Relaxed surfaces of V3Sc3Cr2Co4O16 (P21)

Miller indices refer to the conventional cell with roughly a = 8.4 Å, b = 8.5 Å, c = 8.5 Å, beta = 89.5°. A slab's termination, or an adsorbate's site, needn't be the most stable one. Unless it was free, the lattice is the bulk crystal's, which may come from another functional.

A (100) slab with CO added as an adsorbate (1 C, 8 Co, 4 Cr, 33 O, 6 Sc and 6 V atoms), relaxed in r2SCAN with the first 29 atoms held:
58
Lattice="8.4889 0 0 0 8.5059 0 0 0 23.3771" pbc="T T F"
Co 4.258 6.388 6.932
O 3.347 1.155 7.153
O 5.173 3.166 7.219
O 2.874 5.263 7.189
Sc 5.401 1.179 7.328
Sc 3.136 3.129 7.255
O 7.509 5.538 7.349
O 5.597 7.54 7.337
O 0.892 7.347 7.372
O 7.415 0.837 7.462
O 1.082 3.445 7.518
Cr 0.91 5.385 7.466
V 7.579 7.445 7.587
Co 2.182 0.058 8.232
Co 6.36 4.292 8.241
O 3.066 3.33 9.291
O 5.506 1.001 9.354
Cr 7.495 1.129 9.402
O 1.005 1.217 9.44
O 7.555 3.125 9.433
V 1.051 3.22 9.376
O 1.089 5.307 9.357
Sc 3.184 5.454 9.362
O 5.312 5.446 9.542
O 3.351 7.514 9.493
V 5.408 7.46 9.454
O 7.443 7.636 9.451
Co 4.33 2.24 10.309
Co 0.086 6.5 10.569
O 3.179 1.111 11.413
O 7.598 1.231 11.403
V 1.155 1.287 11.422
O 1.048 3.283 11.367
O 3.318 5.623 11.446
O 5.243 7.522 11.437
Sc 7.422 3.288 11.495
O 5.327 3.434 11.511
V 5.299 5.518 11.507
Cr 3.245 7.621 11.477
O 1.259 7.742 11.514
O 7.311 5.408 11.578
Co 6.404 0.158 12.638
Co 2.143 4.464 12.621
V 3.294 1.321 13.281
O 1.268 1.245 13.429
Cr 5.183 3.326 13.401
O 5.356 5.267 13.364
O 3.142 7.928 13.424
O 5.119 1.378 13.481
O 3.276 3.214 13.53
Sc 1.134 7.583 13.542
O 7.188 3.399 13.594
O 0.945 5.58 13.64
Sc 7.406 5.575 13.616
O 7.572 7.559 13.704
Co 8.379 2.165 14.422
C 8.319 1.741 16.129
O 8.249 1.467 17.246

A (100) slab with CO added as an adsorbate (1 C, 8 Co, 4 Cr, 33 O, 6 Sc and 6 V atoms), relaxed in r2SCAN with the first 29 atoms held:
58
Lattice="8.4889 0 0 0 8.5059 0 0 0 23.3771" pbc="T T F"
Co 4.258 6.388 6.932
O 3.347 1.155 7.153
O 5.173 3.166 7.219
O 2.874 5.263 7.189
Sc 5.401 1.179 7.328
Sc 3.136 3.129 7.255
O 7.509 5.538 7.349
O 5.597 7.54 7.337
O 0.892 7.347 7.372
O 7.415 0.837 7.462
O 1.082 3.445 7.518
Cr 0.91 5.385 7.466
V 7.579 7.445 7.587
Co 2.182 0.058 8.232
Co 6.36 4.292 8.241
O 3.066 3.33 9.291
O 5.506 1.001 9.354
Cr 7.495 1.129 9.402
O 1.005 1.217 9.44
O 7.555 3.125 9.433
V 1.051 3.22 9.376
O 1.089 5.307 9.357
Sc 3.184 5.454 9.362
O 5.312 5.446 9.542
O 3.351 7.514 9.493
V 5.408 7.46 9.454
O 7.443 7.636 9.451
Co 4.33 2.24 10.309
Co 0.086 6.5 10.569
O 1.055 3.289 11.336
O 3.193 1.097 11.406
O 7.596 1.222 11.384
V 1.159 1.28 11.418
O 3.31 5.613 11.445
O 5.25 7.521 11.431
Sc 7.393 3.28 11.507
V 5.29 5.5 11.508
Cr 3.254 7.607 11.471
O 1.264 7.737 11.521
O 5.32 3.426 11.561
O 7.307 5.407 11.575
Co 6.423 0.176 12.64
Co 2.111 4.445 12.617
V 3.339 1.295 13.258
O 5.338 5.309 13.375
O 3.181 7.905 13.415
O 1.36 1.195 13.528
O 5.141 1.393 13.497
O 3.249 3.188 13.494
Cr 5.169 3.374 13.531
Sc 1.166 7.566 13.546
Sc 7.398 5.619 13.599
O 7.155 3.488 13.669
O 0.944 5.578 13.654
O 7.602 7.593 13.716
Co 0.041 2.358 13.954
C 4.977 3.42 15.589
O 4.808 3.432 16.705

A (100) slab (8 Co, 4 Cr, 32 O, 6 Sc and 6 V atoms), relaxed in r2SCAN with the first 29 atoms held:
56
Lattice="8.4889 0 0 0 8.5059 0 0 0 23.3771" pbc="T T F"
Co 4.258 6.388 6.932
O 3.347 1.155 7.153
O 5.173 3.166 7.219
O 2.874 5.263 7.189
Sc 5.401 1.179 7.328
Sc 3.136 3.129 7.255
O 7.509 5.538 7.349
O 5.597 7.54 7.337
O 0.892 7.347 7.372
O 7.415 0.837 7.462
O 1.082 3.445 7.518
Cr 0.91 5.385 7.466
V 7.579 7.445 7.587
Co 2.182 0.058 8.232
Co 6.36 4.292 8.241
O 3.066 3.33 9.291
O 5.506 1.001 9.354
Cr 7.495 1.129 9.402
O 1.005 1.217 9.44
O 7.555 3.125 9.433
V 1.051 3.22 9.376
O 1.089 5.307 9.357
Sc 3.184 5.454 9.362
O 5.312 5.446 9.542
O 3.351 7.514 9.493
V 5.408 7.46 9.454
O 7.443 7.636 9.451
Co 4.33 2.24 10.309
Co 0.086 6.5 10.569
O 1.067 3.292 11.337
O 3.198 1.104 11.426
O 7.595 1.227 11.385
V 1.163 1.28 11.421
O 3.31 5.615 11.445
O 5.25 7.523 11.437
Sc 7.429 3.287 11.515
O 5.333 3.434 11.52
V 5.295 5.521 11.502
Cr 3.251 7.612 11.475
O 1.262 7.74 11.523
O 7.309 5.411 11.586
Co 6.424 0.177 12.644
Co 2.114 4.449 12.637
V 3.335 1.297 13.289
Cr 5.155 3.355 13.41
O 5.325 5.295 13.359
O 3.17 7.906 13.416
O 1.353 1.202 13.536
O 5.137 1.394 13.504
O 3.264 3.201 13.529
Sc 1.156 7.564 13.55
Sc 7.38 5.613 13.621
O 7.118 3.478 13.686
O 0.928 5.576 13.659
O 7.591 7.587 13.722
Co 0.014 2.353 13.947

A (100) slab (8 Co, 4 Cr, 32 O, 6 Sc and 6 V atoms), relaxed in HSE06+D4 with the first 29 atoms held:
56
Lattice="8.4889 0 0 0 8.5059 0 0 0 23.3771" pbc="T T F"
Co 4.258 6.388 6.932
O 3.347 1.155 7.153
O 5.173 3.166 7.219
O 2.874 5.263 7.189
Sc 5.401 1.179 7.328
Sc 3.136 3.129 7.255
O 7.509 5.538 7.349
O 5.597 7.54 7.337
O 0.892 7.347 7.372
O 7.415 0.837 7.462
O 1.082 3.445 7.518
Cr 0.91 5.385 7.466
V 7.579 7.445 7.587
Co 2.182 0.058 8.232
Co 6.36 4.292 8.241
O 3.066 3.33 9.291
O 5.506 1.001 9.354
Cr 7.495 1.129 9.402
O 1.005 1.217 9.44
O 7.555 3.125 9.433
V 1.051 3.22 9.376
O 1.089 5.307 9.357
Sc 3.184 5.454 9.362
O 5.312 5.446 9.542
O 3.351 7.514 9.493
V 5.408 7.46 9.454
O 7.443 7.636 9.451
Co 4.33 2.24 10.309
Co 0.086 6.5 10.569
V 1.17 1.197 11.409
O 7.609 1.19 11.373
O 1.052 3.162 11.392
O 3.312 5.58 11.428
O 5.253 7.484 11.386
O 3.224 1.06 11.475
Sc 7.447 3.254 11.503
V 5.295 5.427 11.543
Cr 3.274 7.567 11.466
O 1.281 7.713 11.53
O 5.367 3.356 11.563
O 7.328 5.355 11.589
Co 6.448 0.089 12.615
Co 2.158 4.372 12.628
V 3.389 1.212 13.315
O 5.381 5.204 13.437
O 3.204 7.838 13.391
O 1.436 1.131 13.547
O 3.318 3.102 13.523
Cr 5.213 3.298 13.452
O 5.132 1.297 13.558
O 0.967 5.527 13.643
Sc 7.414 5.54 13.608
Sc 1.19 7.495 13.554
O 7.183 3.407 13.659
O 7.641 7.519 13.696
Co 0.078 2.278 14.014
